Relaxed structures: P63/mmc BN(0001) on F-43m SiC(110)

10 cells of BN(0001) on 4 of SiC(110), with [1-100] along [001]; the film is strained by +0.4% and −1.7% in the plane and −0.1% along its normal. The learned potential PET-MAD placed the film on the substrate, for up to three pairs of terminations. DFT then relaxed up to 6 Å on each side of the interface, with the rest of the substrate held and the rest of the film rigid, and the same atoms of each slab alone.

The strained slab of P63/mmc BN(0001) alone (60 B and 60 N atoms), relaxed in r2SCAN+rVV10:
120
Lattice="0 4.3503 0 -12.3046 0 0 0 0 30.24" pbc="T T F"
N -11.654 0.287 6.843
N -9.193 0.287 6.843
N -6.732 0.287 6.846
N -4.271 0.287 6.848
N -1.81 0.287 6.847
B -11.654 1.731 6.842
B -9.193 1.731 6.843
B -6.732 1.731 6.845
B -4.271 1.731 6.848
B -1.81 1.731 6.845
N -10.424 2.462 6.843
N -7.963 2.462 6.845
N -5.502 2.462 6.848
N -3.041 2.463 6.848
N -0.58 2.462 6.845
B -10.423 3.906 6.842
B -7.962 3.906 6.844
B -5.501 3.906 6.847
B -3.04 3.906 6.847
B -0.579 3.906 6.844
B -11.658 0.261 10.161
B -9.197 0.261 10.161
B -6.736 0.261 10.162
B -4.275 0.261 10.163
B -1.814 0.261 10.163
N -11.658 1.705 10.161
N -9.197 1.705 10.161
N -6.736 1.705 10.162
N -4.275 1.705 10.163
N -1.814 1.705 10.162
B -10.427 2.436 10.161
B -7.966 2.436 10.162
B -5.505 2.436 10.163
B -3.045 2.436 10.164
B -0.583 2.436 10.161
N -10.427 3.88 10.161
N -7.966 3.88 10.162
N -5.505 3.88 10.163
N -3.045 3.88 10.163
N -0.584 3.88 10.162
N -11.667 0.274 13.505
N -9.206 0.274 13.505
N -6.745 0.274 13.505
N -4.284 0.274 13.505
N -1.823 0.274 13.505
B -11.666 1.718 13.505
B -9.206 1.718 13.505
B -6.745 1.718 13.505
B -4.284 1.718 13.505
B -1.823 1.718 13.505
N -10.436 2.449 13.505
N -7.975 2.449 13.505
N -5.514 2.449 13.505
N -3.053 2.449 13.505
N -0.592 2.449 13.505
B -10.436 3.893 13.505
B -7.975 3.893 13.505
B -5.514 3.893 13.505
B -3.053 3.893 13.505
B -0.592 3.893 13.505
B -11.666 0.273 16.739
B -9.205 0.273 16.739
B -6.744 0.273 16.739
B -4.283 0.273 16.739
B -1.823 0.273 16.739
N -11.666 1.716 16.739
N -9.205 1.716 16.739
N -6.744 1.716 16.739
N -4.283 1.716 16.739
N -1.823 1.716 16.739
B -10.436 2.448 16.739
B -7.975 2.448 16.739
B -5.514 2.448 16.739
B -3.053 2.448 16.739
B -0.592 2.448 16.739
N -10.436 3.892 16.739
N -7.975 3.892 16.739
N -5.514 3.892 16.739
N -3.053 3.892 16.739
N -0.592 3.892 16.739
N -11.67 0.274 20.079
N -9.209 0.274 20.079
N -6.748 0.274 20.079
N -4.287 0.274 20.079
N -1.826 0.274 20.079
B -11.67 1.717 20.078
B -9.209 1.717 20.078
B -6.748 1.717 20.078
B -4.287 1.717 20.078
B -1.826 1.717 20.078
N -10.439 2.449 20.079
N -7.979 2.449 20.079
N -5.518 2.449 20.079
N -3.057 2.449 20.079
N -0.596 2.449 20.079
B -10.439 3.893 20.078
B -7.978 3.893 20.078
B -5.517 3.893 20.078
B -3.057 3.893 20.078
B -0.596 3.893 20.078
B -11.655 0.265 23.398
B -9.194 0.265 23.398
B -6.733 0.265 23.398
B -4.272 0.265 23.398
B -1.811 0.265 23.398
N -11.655 1.709 23.397
N -9.194 1.709 23.397
N -6.733 1.709 23.397
N -4.272 1.709 23.397
N -1.811 1.709 23.397
B -10.424 2.44 23.398
B -7.963 2.44 23.398
B -5.502 2.44 23.398
B -3.042 2.44 23.398
B -0.581 2.44 23.398
N -10.424 3.885 23.397
N -7.963 3.885 23.397
N -5.503 3.885 23.397
N -3.042 3.885 23.397
N -0.581 3.885 23.397
